Relaxed point defects in Si3N8Ge3 (P-6)

Each is one defect in a periodic cell, named by the atoms that it adds and removes. Nearby atoms may have rearranged, and its site needn't be the most stable one. Unless it was free, the lattice is the bulk crystal's, which may come from another functional.

Si in place of one N atom (Ge18N47Si19, charge +7), loosely relaxed in r2SCAN:
84
Lattice="3.9102 -6.7727 5.9804 -7.8205 0 5.9804 -3.9102 -6.7727 -5.9804" pbc="T T T"
Ge -4.133 -9.439 -1.506
N -2.349 -8.916 -1.485
N -6.607 -7.06 -1.479
Ge -1.515 -5.646 -1.515
Ge -6.136 -5.259 -1.486
N -2.859 -4.374 -1.478
N -1.245 -11.578 0.018
N -0.006 -9.048 0.034
N -5.026 -8.914 -0.021
Si -1.62 -8.378 -0.001
Si -6.487 -8.009 -0.034
N -9.398 -6.76 0.038
N -1.448 -6.677 -0.027
N -5.237 -4.733 -0.003
Si -3.697 -3.981 0.009
N -1.15 -1.995 -0.005
N -3.989 -2.268 0.055
N -6.545 -7.058 1.416
N -0.066 -4.47 1.439
Ge -2.176 -11.998 1.522
N -3.846 -11.235 1.512
Ge -4.11 -9.418 1.458
N -2.364 -8.826 1.491
Ge -9.285 -5.674 1.508
Ge -1.477 -5.643 1.461
Ge -6.145 -5.248 1.472
N -7.852 -4.505 1.502
N -2.876 -4.43 1.485
Ge -0.404 -2.667 1.508
Si -6.481 -7.982 2.845
N -5.065 -8.951 2.933
N -1.258 -6.689 2.941
N -1.267 -11.56 3.017
Si 0.256 -10.808 3.007
N -7.816 -9.119 2.954
N 0.045 -9.061 2.982
Si -9.413 -8.43 3.032
Si -1.592 -8.382 2.966
N -9.403 -6.726 2.977
N -5.26 -4.699 2.966
Si -3.679 -4.008 2.963
N -3.947 -2.274 2.977
N -1.119 -2.028 3.016
Si -5.536 -1.727 3.029
Si -2.604 -1.171 3.03
Si -7.493 -10.788 3.056
Si 1.271 -8.012 3.329
N -6.557 -7.035 4.314
Ge -4.12 -9.496 4.395
N -2.411 -8.806 4.44
Ge -1.381 -5.618 4.42
Ge -6.196 -5.207 4.439
N -7.897 -4.475 4.418
N -2.869 -4.514 4.426
N 0.044 -4.473 4.406
N -3.927 -11.32 4.47
N -6.76 -11.208 4.544
Ge 1.694 -5.206 4.522
N -6.306 -2.149 4.514
Ge -5.364 -12.424 4.566
N 1.256 -6.998 4.632
Ge -8.058 -2.678 4.558
Si -6.514 -8.178 5.527
N -5.024 -8.822 5.892
Si -1.645 -8.34 5.92
N -1.451 -6.647 5.932
Si -3.664 -4.119 5.892
Si -7.561 -10.788 6.04
N -5.213 -4.896 5.966
N -3.887 -2.402 6.008
Si -5.466 -1.703 5.986
Si 1.24 -7.932 6.1
Ge -4.28 -9.513 7.402
Ge -1.242 -5.651 7.422
N -6.726 -11.165 7.508
N -2.663 -8.486 7.477
N -3.001 -4.881 7.496
Ge -6.108 -4.412 7.465
N -6.254 -2.381 7.505
N 1.204 -7.01 7.552
Si -3.621 -6.736 8.27
N -4.871 -8.241 8.795
N -5.036 -5.107 8.924
N -1.894 -6.694 8.991

Si in place of one N atom (Ge18N47Si19, charge -1), loosely relaxed in r2SCAN:
84
Lattice="3.9102 -6.7727 5.9804 -7.8205 0 5.9804 -3.9102 -6.7727 -5.9804" pbc="T T T"
Ge -4.158 -9.488 -1.482
N -2.383 -8.951 -1.451
N -6.503 -7.052 -1.455
Ge -1.453 -5.652 -1.524
N -2.763 -4.32 -1.525
Ge -6.134 -5.212 -1.429
N -1.293 -11.534 0.01
N -0.014 -9.011 0.016
N -5.009 -8.9 0.011
Si -1.633 -8.408 0.023
Si -6.468 -7.994 0.015
N -9.635 -6.795 -0.034
N -1.582 -6.68 -0.004
N -4.936 -4.955 -0.035
Si -3.556 -3.954 -0.008
N -3.885 -2.259 0.017
N -1.082 -2.064 -0.002
Si -7.822 -4.511 1.054
N -3.912 -11.29 1.298
N -0.001 -4.516 1.395
Ge -2.218 -11.97 1.531
N 0.925 -11.19 1.511
Ge -4.167 -9.484 1.531
N -2.406 -8.866 1.524
N -6.414 -7.151 1.513
Ge -9.52 -5.783 1.51
Ge -1.44 -5.648 1.497
Ge -5.874 -5.356 1.508
N -2.775 -4.352 1.514
Ge -0.259 -2.704 1.499
N -1.274 -11.544 3.041
Si -7.55 -10.761 3.019
Si 0.235 -10.717 3.012
N -7.835 -9.057 3.014
N -0.015 -9.008 3.014
N -5.01 -8.885 3.043
Si -9.459 -8.478 3.022
Si -1.632 -8.401 3.017
Si -6.478 -7.988 3.013
Si 1.296 -7.889 3.023
N -9.588 -6.772 3.043
N -1.577 -6.677 3.003
N -4.986 -4.918 3.044
Si -3.572 -3.954 3.022
N -3.881 -2.259 3.014
N -1.082 -2.066 3.004
Si -5.486 -1.62 3.013
Si -2.549 -1.16 3.018
N -3.908 -11.292 4.103
N -0.001 -4.515 4.326
N -7.821 -4.516 4.374
N -6.762 -11.163 4.525
N -2.372 -8.883 4.523
N -6.61 -7.007 4.455
N 1.257 -7.007 4.532
Ge -1.434 -5.632 4.499
Ge -6.11 -5.207 4.459
Ge 1.681 -5.202 4.498
N -2.789 -4.365 4.53
Ge -8.078 -2.689 4.458
N -6.269 -2.223 4.456
Ge -5.352 -12.402 4.552
Ge -4.15 -9.486 4.556
N -4.972 -8.567 5.946
Si -7.598 -10.723 5.994
Si -1.576 -8.38 5.994
Si -6.531 -7.877 5.971
Si 1.355 -7.93 6.004
N -1.522 -6.663 5.99
N -5.156 -4.809 5.98
Si -3.634 -3.987 6.003
N -3.921 -2.283 5.997
Si -5.552 -1.718 5.971
Ge -4.157 -9.176 7.491
N -2.329 -8.755 7.493
N -6.578 -7.003 7.494
N 1.345 -7.032 7.504
Ge -1.438 -5.643 7.51
Ge -6.123 -5.199 7.48
N -2.853 -4.426 7.505
N -6.291 -2.192 7.492
N -4.98 -8.626 9.026
N -1.535 -6.673 9.021
N -5.16 -4.802 8.985

Si in place of one N atom (Ge18N47Si19, charge -3), loosely relaxed in r2SCAN:
84
Lattice="3.9102 -6.7727 5.9804 -7.8205 0 5.9804 -3.9102 -6.7727 -5.9804" pbc="T T T"
Ge -1.463 -5.668 -1.521
Ge -6.038 -5.251 -1.541
N -2.739 -4.303 -1.51
Ge -4.166 -9.491 -1.44
N -2.381 -8.969 -1.415
N -6.459 -7.092 -1.438
N -4.939 -4.959 -0.063
N -1.288 -11.514 0.044
N 0.018 -8.999 0.029
Si -1.61 -8.427 0.049
Si -6.469 -8.004 0.045
N -9.833 -6.879 0.03
N -1.6 -6.69 0.007
Si -3.568 -3.953 -0.012
N -3.881 -2.257 0.046
N -1.084 -2.056 0.021
N -5.007 -8.907 0.066
Si -7.99 -4.431 0.583
N -3.949 -11.291 1.1
N -0.03 -4.511 1.323
Ge -6.035 -5.288 1.395
N -2.385 -8.889 1.55
N -6.44 -7.126 1.535
Ge -9.477 -5.827 1.501
Ge -1.451 -5.652 1.505
N -2.805 -4.371 1.518
Ge -0.267 -2.707 1.523
Ge -2.267 -11.935 1.589
Ge -4.154 -9.522 1.612
N -1.072 -11.703 2.977
Si -7.529 -10.779 3.049
Si 0.306 -10.711 2.983
N -7.82 -9.064 3.031
N 0.005 -9.007 3.025
Si -1.617 -8.404 3.043
Si -6.454 -7.989 3.047
N -1.584 -6.675 3.01
N -5.128 -4.835 2.951
Si -3.637 -3.972 3
N -3.895 -2.272 3.028
N -1.092 -2.086 3.029
Si -5.501 -1.613 3.033
Si -2.561 -1.178 3.036
N -4.989 -8.89 3.114
Si -9.451 -8.505 3.051
Si 1.288 -7.857 3.053
N -9.609 -6.799 3.065
N -3.597 -11.273 3.653
N -7.854 -4.507 4.262
N -0.018 -4.514 4.259
Ge -6.148 -5.192 4.433
N -6.724 -11.189 4.524
N -2.324 -8.834 4.536
N -6.649 -6.983 4.468
Ge -1.45 -5.637 4.515
Ge 1.678 -5.181 4.536
N -2.864 -4.419 4.514
Ge -8.09 -2.674 4.463
N -6.269 -2.263 4.476
N 1.241 -6.99 4.573
Ge -5.151 -12.395 4.665
Ge -4.067 -9.599 4.656
Si -7.559 -10.729 5.986
Si -1.583 -8.376 6.017
N -4.894 -8.298 5.999
Si 1.35 -7.918 6.038
Si -6.497 -7.835 6.013
N -1.528 -6.659 6.017
N -5.2 -4.794 5.971
Si -3.662 -4 6.011
N -3.934 -2.29 6.017
Si -5.589 -1.74 6.016
N -6.805 -11.137 7.472
Ge -4.214 -9.159 7.488
N -2.341 -8.775 7.515
N -6.661 -6.955 7.548
N 1.335 -7.028 7.535
Ge -6.146 -5.172 7.501
N -2.876 -4.452 7.509
Ge -1.43 -5.65 7.55
N -6.279 -2.293 7.552
N -5.165 -4.8 9.007
N -4.981 -8.569 9.061
N -1.514 -6.67 9.073

Si in place of one N atom (Ge18N47Si19, charge +2, atomic moments summing to 0.7 μB), loosely relaxed in r2SCAN:
84
Lattice="3.9102 -6.7727 5.9804 -7.8205 0 5.9804 -3.9102 -6.7727 -5.9804" pbc="T T T"
Ge -4.144 -9.485 -1.499
N -2.389 -8.906 -1.474
N -6.496 -7.066 -1.471
Ge -1.442 -5.634 -1.526
N -2.788 -4.347 -1.523
Ge -6.039 -5.284 -1.446
N -1.313 -11.515 0.011
N -0.015 -9.006 0.005
N -5.011 -8.945 0.002
Si -1.632 -8.384 0.001
Si -6.46 -8.035 0.001
N -9.574 -6.787 -0.035
N -1.545 -6.66 -0.022
N -4.957 -4.934 -0.029
Si -3.546 -3.945 -0.001
N -3.885 -2.261 0.009
N -1.09 -2.105 -0.023
Si -7.804 -4.489 0.875
N -0.001 -4.511 1.379
Ge -2.222 -11.999 1.517
N 0.925 -11.2 1.505
Ge -4.144 -9.474 1.516
N -2.408 -8.834 1.5
N -6.393 -7.186 1.509
Ge -9.624 -5.834 1.503
Ge -1.438 -5.639 1.487
Ge -5.822 -5.44 1.495
N -2.791 -4.37 1.507
Ge -0.257 -2.705 1.485
N -3.908 -11.29 1.692
N -1.305 -11.505 3.027
Si -7.573 -10.768 2.985
Si 0.229 -10.694 3.03
N -7.836 -9.069 3.001
N -0.015 -9.004 2.998
N -5.029 -8.948 3.033
Si -9.449 -8.484 3.005
Si -1.62 -8.381 2.987
Si -6.49 -8.011 3.022
Si 1.296 -7.887 3.005
N -9.492 -6.755 3.022
N -1.552 -6.666 2.991
N -5.047 -4.865 3.009
Si -3.582 -3.958 3.003
N -3.883 -2.263 3.003
N -1.084 -2.093 2.993
Si -5.47 -1.621 3.019
Si -2.541 -1.184 2.991
N -7.821 -4.506 4.161
N -6.602 -7.01 4.443
Ge -6.126 -5.212 4.442
Ge -8.075 -2.687 4.441
Ge -5.445 -12.436 4.525
N -6.779 -11.173 4.505
Ge -4.137 -9.348 4.541
N -2.362 -8.869 4.504
N 1.289 -7.022 4.512
Ge -1.445 -5.628 4.485
Ge 1.685 -5.221 4.487
N 0.003 -4.519 4.463
N -2.822 -4.396 4.504
N -6.283 -2.171 4.46
N -3.905 -11.276 5.012
N -4.977 -8.543 5.935
Si -7.626 -10.704 5.971
Si -1.554 -8.364 5.985
Si -6.55 -7.859 5.968
Si 1.368 -7.942 5.981
N -1.484 -6.653 5.986
N -5.198 -4.776 5.955
Si -3.651 -4.005 5.977
N -3.918 -2.296 5.985
Si -5.539 -1.743 5.976
Ge -4.165 -9.106 7.465
N -2.341 -8.743 7.49
N -6.571 -7.001 7.485
N 1.368 -7.048 7.483
Ge -1.451 -5.629 7.492
Ge -6.131 -5.201 7.466
N -2.877 -4.451 7.48
N -6.299 -2.164 7.484
N -5.006 -8.69 8.995
N -1.47 -6.659 9.009
N -5.185 -4.788 8.974

Si in place of one N atom (Ge18N47Si19, charge +6, atomic moments summing to 0.6 μB), loosely relaxed in r2SCAN:
84
Lattice="3.9102 -6.7727 5.9804 -7.8205 0 5.9804 -3.9102 -6.7727 -5.9804" pbc="T T T"
Ge -4.168 -9.472 -1.499
N -2.386 -8.918 -1.488
N -6.605 -7.04 -1.475
Ge -1.479 -5.635 -1.502
Ge -6.134 -5.246 -1.482
N -2.835 -4.36 -1.486
N -1.195 -11.64 -0.044
N -0.025 -9.044 0.023
N -5.059 -8.919 -0.021
Si -1.65 -8.381 0
Si -6.492 -7.963 -0.016
N -9.455 -6.734 -0.001
N -1.487 -6.677 -0.007
N -5.203 -4.758 -0.005
Si -3.673 -3.981 0.003
N -1.138 -1.974 0.028
N -6.5 -7.03 1.436
Ge -2.094 -11.935 1.493
N -3.779 -11.233 1.453
Ge -4.16 -9.439 1.462
N -2.406 -8.848 1.484
Ge -9.301 -5.677 1.489
Ge -1.487 -5.643 1.489
Ge -6.139 -5.212 1.486
N -7.861 -4.556 1.475
N -0.051 -4.476 1.501
N -2.85 -4.383 1.491
Ge -0.414 -2.673 1.522
Si -6.472 -7.925 2.874
N -1.217 -11.634 3.022
Si 0.267 -10.81 2.996
Si -7.436 -10.642 3.039
N -0.051 -9.073 2.958
N -7.83 -9.007 2.981
N -5.096 -8.966 2.95
Si -9.446 -8.399 3.034
Si -1.661 -8.385 2.972
N -9.446 -6.702 2.981
N -1.469 -6.684 2.982
N -5.211 -4.749 2.988
Si -3.67 -3.982 2.977
N -3.975 -2.257 2.986
N -1.137 -1.996 3.015
Si -5.608 -1.76 2.983
Si -2.645 -1.176 3.058
Si 1.274 -8.209 3.392
N -3.934 -11.336 4.419
Ge -4.157 -9.515 4.423
N -2.432 -8.876 4.45
N -6.515 -7.025 4.369
N 0.026 -4.525 4.44
Ge -5.391 -12.428 4.507
N -6.722 -11.141 4.516
Ge -1.45 -5.637 4.472
Ge -6.144 -5.196 4.484
Ge 1.71 -5.241 4.457
N -7.848 -4.503 4.495
N -2.839 -4.418 4.453
Ge -8.09 -2.693 4.535
N -6.329 -2.146 4.502
N 1.226 -7.037 4.581
Si -6.506 -8.185 5.565
N -5.03 -8.848 5.946
Si -3.593 -3.988 5.933
Si -7.542 -10.782 6.009
N -0.061 -9.037 5.995
Si -1.691 -8.466 5.957
N -1.672 -6.699 6.01
N -5.128 -4.854 6
N -3.912 -2.306 6.009
Si -5.507 -1.671 5.954
Si 1.25 -7.946 6.07
Ge -0.829 -5.94 7.444
N -6.745 -11.172 7.486
Ge -4.26 -9.549 7.465
N -2.515 -8.876 7.461
N 1.058 -6.952 7.536
N -2.873 -4.583 7.499
Ge -6.084 -4.35 7.465
N -6.273 -2.346 7.495
Si -3.476 -6.215 7.857
N -1.872 -6.685 8.88
N -4.997 -4.967 8.902
N -5.021 -8.77 8.978

Si in place of one N atom (Ge18N47Si19, charge -2, atomic moments summing to 0.6 μB), loosely relaxed in r2SCAN:
84
Lattice="3.9102 -6.7727 5.9804 -7.8205 0 5.9804 -3.9102 -6.7727 -5.9804" pbc="T T T"
Ge -4.161 -9.491 -1.45
Ge -1.462 -5.664 -1.517
Ge -6.077 -5.237 -1.515
N -2.76 -4.319 -1.518
N -2.378 -8.971 -1.424
N -6.48 -7.075 -1.444
N -4.959 -4.943 -0.063
N -1.272 -11.527 0.007
N 0.008 -9.003 0.026
Si -1.62 -8.423 0.045
Si -6.467 -8 0.036
N -9.749 -6.858 0.004
N -1.595 -6.689 0.006
Si -3.57 -3.956 -0.011
N -3.883 -2.259 0.037
N -1.084 -2.064 0.011
N -5.008 -8.908 0.05
Si -7.958 -4.452 0.759
N -3.913 -11.293 1.176
N -0.02 -4.514 1.334
Ge -5.992 -5.305 1.43
Ge -2.22 -11.962 1.526
N 0.974 -11.164 1.501
N -2.392 -8.883 1.547
N -6.431 -7.131 1.529
Ge -9.512 -5.823 1.513
Ge -1.449 -5.652 1.504
N -2.802 -4.372 1.513
Ge -0.265 -2.707 1.515
Ge -4.16 -9.505 1.585
N -1.175 -11.613 2.988
Si -7.525 -10.774 3.035
Si 0.275 -10.709 2.993
N -7.821 -9.064 3.026
N -0.001 -9.005 3.021
Si -9.45 -8.502 3.044
Si -1.622 -8.401 3.037
Si -6.46 -7.987 3.034
Si 1.292 -7.869 3.042
N -1.58 -6.676 3.012
N -5.095 -4.853 2.977
Si -3.619 -3.969 3.005
N -3.889 -2.267 3.022
N -1.083 -2.078 3.024
Si -5.493 -1.609 3.037
Si -2.554 -1.175 3.029
N -4.995 -8.892 3.099
N -9.609 -6.794 3.064
N -3.757 -11.297 3.841
N -7.846 -4.512 4.278
N -0.011 -4.516 4.271
Ge -6.136 -5.195 4.442
N -6.717 -11.166 4.526
N -2.341 -8.861 4.534
N -6.644 -6.988 4.46
Ge -1.443 -5.637 4.515
Ge 1.681 -5.19 4.507
N -2.839 -4.406 4.514
Ge -8.084 -2.682 4.462
N -6.268 -2.256 4.472
Ge -5.212 -12.37 4.648
Ge -4.103 -9.552 4.642
N 1.248 -6.997 4.555
Si -7.562 -10.724 5.985
N -4.923 -8.377 5.973
Si -1.579 -8.377 6.011
Si 1.353 -7.927 6.021
Si -6.52 -7.84 5.996
N -1.517 -6.66 6.016
N -5.18 -4.802 5.971
Si -3.645 -4.001 6.007
N -3.923 -2.293 6.01
Si -5.57 -1.745 6.001
Ge -4.183 -9.144 7.487
N -2.335 -8.762 7.516
N -6.63 -6.97 7.529
N 1.345 -7.033 7.521
Ge -1.418 -5.65 7.55
Ge -6.135 -5.179 7.488
N -2.854 -4.444 7.506
N -6.282 -2.26 7.532
N -4.979 -8.596 9.045
N -5.154 -4.802 8.992
N -1.51 -6.665 9.076

Si in place of one N atom (Ge18N47Si19, charge -4, atomic moments summing to 0.6 μB), loosely relaxed in r2SCAN:
84
Lattice="3.9102 -6.7727 5.9804 -7.8205 0 5.9804 -3.9102 -6.7727 -5.9804" pbc="T T T"
Ge -1.439 -5.659 -1.522
N -2.683 -4.27 -1.484
Ge -4.179 -9.488 -1.433
N -2.398 -8.928 -1.422
N -6.475 -7.085 -1.437
Ge -6.117 -5.189 -1.437
N 0.004 -8.998 0.043
Si -6.469 -7.982 0.044
N -9.854 -6.87 0.011
N -1.583 -6.68 0.009
N -4.822 -5.034 0.001
Si -3.53 -3.96 0.021
N -3.872 -2.258 0.049
N -1.076 -2.042 0.021
N -1.341 -11.492 0.13
N -5.007 -8.884 0.072
Si -1.624 -8.418 0.053
Si -7.865 -4.505 0.347
N -4.017 -11.299 0.92
N -0.013 -4.509 1.288
Ge -5.978 -5.263 1.44
N -2.4 -8.877 1.55
N -6.462 -7.109 1.538
Ge -9.417 -5.783 1.453
Ge -1.431 -5.648 1.516
Ge -0.271 -2.708 1.526
Ge -4.162 -9.576 1.617
N -2.74 -4.327 1.559
Ge -2.377 -11.884 1.744
Si 0.31 -10.732 3.021
N -7.839 -9.051 3.039
N 0.011 -9.013 3.034
Si -9.461 -8.473 3.045
Si -1.615 -8.411 3.041
Si -6.478 -7.972 3.034
N -9.551 -6.76 3.032
N -1.571 -6.677 3.019
N -5.031 -4.891 3.011
Si -3.591 -3.961 3.036
N -3.896 -2.269 3.039
N -1.093 -2.079 3.029
Si -5.513 -1.64 3.018
Si -2.562 -1.16 3.047
N -1.049 -11.718 3.073
Si -7.571 -10.767 3.063
N -5.013 -8.86 3.084
Si 1.304 -7.875 3.053
N -3.556 -11.29 3.349
N -7.82 -4.511 4.233
N -0.007 -4.508 4.194
Ge -6.115 -5.201 4.448
N -6.817 -11.204 4.541
N -2.339 -8.847 4.525
N -6.647 -6.986 4.479
Ge -1.428 -5.634 4.532
Ge -8.095 -2.685 4.461
N -6.272 -2.27 4.475
Ge -5.269 -12.417 4.613
Ge -4.126 -9.563 4.609
N 1.269 -6.993 4.573
Ge 1.674 -5.17 4.59
N -2.821 -4.391 4.555
Si -7.605 -10.737 6.029
Si -1.585 -8.398 6.011
N -4.904 -8.344 5.993
Si -6.501 -7.849 6.014
N -1.561 -6.681 6.016
N -5.181 -4.8 5.993
Si -3.653 -3.982 6.034
N -3.941 -2.277 6.028
Si -5.595 -1.729 6.01
Si 1.352 -7.902 6.056
Ge -4.213 -9.277 7.446
N -6.786 -11.135 7.494
N -2.342 -8.826 7.503
N -6.645 -6.965 7.55
Ge -1.443 -5.637 7.541
Ge -6.142 -5.179 7.515
N -2.897 -4.44 7.538
N 1.316 -7.014 7.552
N -6.288 -2.267 7.55
N -4.979 -8.63 9.022
N -1.596 -6.696 9.039
N -5.194 -4.792 9.031

Ge in place of one N atom (Ge19N47Si18, charge +1), loosely relaxed in r2SCAN:
84
Lattice="3.9102 -6.7727 5.9804 -7.8205 0 5.9804 -3.9102 -6.7727 -5.9804" pbc="T T T"
Ge -1.457 -5.646 -1.552
Ge -4.145 -9.485 -1.499
N -2.384 -8.934 -1.469
N -6.491 -7.066 -1.468
N -2.77 -4.323 -1.538
Ge -6.064 -5.268 -1.426
N -1.332 -11.507 0.003
N -0.017 -9.004 0.005
N -5.011 -8.945 0.002
Si -1.634 -8.389 -0.002
Si -6.461 -8.029 0.006
N -9.657 -6.807 -0.043
N -1.558 -6.662 -0.032
N -4.918 -4.964 -0.044
Si -3.538 -3.947 -0.013
N -3.879 -2.259 0.005
N -1.081 -2.097 -0.033
Ge -7.819 -4.517 1.085
N 0 -4.515 1.342
Ge -2.218 -11.994 1.523
N 0.879 -11.206 1.508
Ge -4.148 -9.473 1.521
N -2.411 -8.831 1.502
N -6.377 -7.184 1.51
Ge -9.622 -5.822 1.488
Ge -1.437 -5.641 1.477
Ge -5.786 -5.426 1.488
N -2.773 -4.353 1.503
Ge -0.256 -2.707 1.477
N -3.911 -11.29 1.664
N -1.328 -11.492 3.044
Si -7.572 -10.765 2.994
Si 0.217 -10.699 3.017
N -7.841 -9.064 3.001
N -5.028 -8.955 3.043
N -0.018 -9 3
Si -9.461 -8.482 3.005
Si -1.625 -8.38 2.992
Si -6.486 -8.011 3.018
Si 1.295 -7.886 3.006
N -9.574 -6.771 3.019
N -1.563 -6.662 2.987
N -4.991 -4.908 3.021
Si -3.566 -3.954 3.006
N -3.874 -2.259 3
N -1.076 -2.085 2.988
Si -5.464 -1.615 3.018
Si -2.535 -1.176 2.994
N -7.82 -4.518 4.132
N -6.604 -7.012 4.442
Ge -6.112 -5.214 4.431
N -0.001 -4.515 4.415
Ge -8.071 -2.691 4.427
N -6.268 -2.218 4.443
N -6.784 -11.167 4.513
N -2.367 -8.861 4.51
N 1.274 -7.016 4.513
Ge -1.443 -5.621 4.482
Ge 1.677 -5.214 4.482
N -2.8 -4.371 4.512
Ge -5.44 -12.435 4.554
Ge -4.137 -9.391 4.554
N -3.91 -11.289 4.989
N -4.975 -8.553 5.937
Si -7.635 -10.71 5.986
Si -1.548 -8.356 5.986
Si -6.546 -7.866 5.967
Si 1.372 -7.939 5.978
N -1.478 -6.642 5.982
N -5.18 -4.795 5.95
Si -3.648 -3.995 5.979
N -3.925 -2.287 5.986
Si -5.556 -1.737 5.966
Ge -4.14 -9.074 7.469
N -2.321 -8.708 7.489
N -6.576 -7.001 7.482
N 1.375 -7.046 7.482
Ge -1.455 -5.632 7.502
Ge -6.126 -5.2 7.458
N -2.877 -4.444 7.484
N -6.293 -2.194 7.481
N -4.986 -8.643 8.999
N -1.468 -6.653 9.025
N -5.18 -4.798 8.969

Ge in place of one N atom (Ge19N47Si18, charge +3), loosely relaxed in r2SCAN:
84
Lattice="3.9102 -6.7727 5.9804 -7.8205 0 5.9804 -3.9102 -6.7727 -5.9804" pbc="T T T"
Ge -4.132 -9.497 -1.503
N -2.385 -8.87 -1.463
N -6.491 -7.068 -1.46
Ge -1.399 -5.566 -1.527
Ge -6.045 -5.277 -1.45
N -2.796 -4.355 -1.518
N -1.315 -11.551 -0.003
N -7.799 -9.053 0.027
N -4.986 -8.962 -0.006
N 0 -9.034 0.017
Si -1.614 -8.361 0.017
Si -6.407 -8.032 0.008
N -1.477 -6.633 -0.03
N -4.993 -4.891 -0.023
Si -3.559 -3.946 0.002
N -3.895 -2.26 0.013
N -1.095 -2.066 -0.02
N -9.212 -6.552 0.095
Ge -7.999 -4.76 0.891
N 0.038 -4.463 1.403
Ge -2.239 -11.997 1.512
N 0.922 -11.327 1.498
Ge -4.13 -9.474 1.514
N -2.397 -8.825 1.499
N -10.313 -8.511 1.489
N -6.313 -7.22 1.517
Ge -1.409 -5.613 1.488
Ge -5.83 -5.456 1.486
N -2.778 -4.36 1.504
Ge -0.292 -2.678 1.483
Ge -10.351 -6.356 1.558
N -3.912 -11.291 1.669
N -1.287 -11.55 3.019
Si -7.583 -10.77 2.971
Si 0.226 -10.717 3.035
N -7.822 -9.062 2.991
N -5.018 -8.985 3.038
N 0.002 -9.03 2.965
Si -1.603 -8.377 2.981
Si -6.444 -8.021 3.019
Si 1.308 -7.905 3
N -9.339 -6.678 3.005
N -1.514 -6.662 2.98
N -5.071 -4.838 2.995
Si -3.59 -3.959 2.995
N -3.898 -2.261 3.005
N -1.075 -2.066 3.001
Si -5.488 -1.617 2.996
Si -2.555 -1.178 3.001
Si -9.383 -8.409 3.089
N -7.773 -4.452 4.226
N -6.56 -7.025 4.448
Ge -6.107 -5.219 4.445
Ge -5.414 -12.376 4.469
N -6.81 -11.202 4.489
Ge -4.109 -9.379 4.53
N -2.349 -8.869 4.488
N 1.292 -7.031 4.496
Ge -1.456 -5.641 4.489
Ge 1.666 -5.225 4.472
N -0.009 -4.527 4.478
N -2.833 -4.401 4.498
Ge -8.042 -2.642 4.471
N -6.288 -1.991 4.51
N -3.891 -11.278 4.888
N -4.978 -8.632 5.942
Si -5.426 -1.602 5.943
Si -7.639 -10.734 5.958
Si -1.578 -8.396 5.988
Si -6.525 -7.889 5.965
Si 1.343 -7.933 5.979
N -1.518 -6.678 5.992
N -5.21 -4.722 5.956
Si -3.647 -3.999 5.972
Ge -4.217 -9.232 7.473
N -2.389 -8.864 7.489
N -6.543 -7.016 7.475
N 1.364 -7.048 7.488
Ge -1.456 -5.624 7.473
Ge -6.117 -5.221 7.454
N -2.885 -4.449 7.474
N -5.005 -8.731 9
N -1.487 -6.659 8.986
N -5.224 -4.724 8.96

Ge in place of one N atom (Ge19N47Si18, charge +5), loosely relaxed in r2SCAN:
84
Lattice="3.9102 -6.7727 5.9804 -7.8205 0 5.9804 -3.9102 -6.7727 -5.9804" pbc="T T T"
Ge -4.149 -9.491 -1.514
N -2.395 -8.891 -1.487
N -6.476 -7.074 -1.508
Ge -1.455 -5.609 -1.535
Ge -6.113 -5.281 -1.497
N -2.879 -4.416 -1.516
Si -3.657 -3.914 -0.06
N -1.296 -11.556 -0.008
N -0.016 -9.046 0.016
N -4.99 -8.897 -0.014
Si -1.629 -8.391 -0.01
Si -6.442 -8.005 -0.034
N -9.313 -6.693 -0.013
N -1.452 -6.67 -0.041
N -5.238 -4.704 0.013
N -1.136 -2.183 -0.043
Ge -7.761 -4.329 0.95
N -0.004 -4.52 1.412
Ge -2.232 -12 1.49
Ge -4.135 -9.487 1.481
N -2.412 -8.815 1.481
N -10.29 -8.642 1.478
N -6.346 -7.053 1.476
Ge -10.186 -6.265 1.499
Ge -5.083 -5.722 1.508
Ge -1.446 -5.652 1.464
N -3.043 -4.623 1.475
Ge -0.259 -2.701 1.464
N -3.908 -11.292 1.67
N -1.307 -11.532 3.002
Si -7.573 -10.757 2.965
Si 0.218 -10.738 2.995
N -7.811 -9.041 2.958
N -0.008 -9.038 2.954
N -5.005 -8.913 2.989
Si -9.41 -8.45 3.043
Si -1.612 -8.382 2.957
Si -6.458 -7.992 2.99
N -9.359 -6.72 3.004
N -1.454 -6.67 2.967
N -5.158 -4.747 2.999
Si -3.632 -3.931 3.05
N -3.915 -2.251 2.951
N -1.138 -2.183 2.966
Si -5.499 -1.6 2.997
Si -2.543 -1.189 2.962
Si 1.304 -7.957 3.058
N -7.827 -4.521 4.243
Ge -6.159 -5.229 4.444
Ge -8.04 -2.721 4.441
Ge -5.421 -12.391 4.491
N -6.794 -11.178 4.476
Ge -4.104 -9.412 4.467
N -2.368 -8.838 4.469
N -6.467 -7.062 4.46
N 1.32 -7.031 4.5
Ge -1.437 -5.621 4.466
Ge 1.676 -5.211 4.472
N 0.001 -4.517 4.514
N -2.84 -4.411 4.494
N -6.294 -2.099 4.455
N -3.907 -11.273 4.854
Si -7.619 -10.748 5.949
Si -1.584 -8.341 5.942
Si -6.514 -7.989 5.912
N -5.229 -4.71 5.938
Si -5.482 -1.671 5.919
N -0.005 -9.01 5.996
N -5.019 -8.938 5.993
Si 1.372 -7.944 5.977
N -1.541 -6.643 5.97
Si -3.652 -3.995 5.973
N -3.894 -2.274 5.991
Ge -6.119 -5.189 7.446
N -6.831 -11.29 7.46
N -2.477 -8.743 7.45
Ge -4.261 -8.221 7.492
N -6.194 -7.097 7.455
N 1.39 -7.053 7.466
Ge -1.449 -5.614 7.471
N -2.891 -4.46 7.465
N -5.036 -8.85 8.975
N -1.518 -6.652 8.982
N -5.223 -4.714 8.952
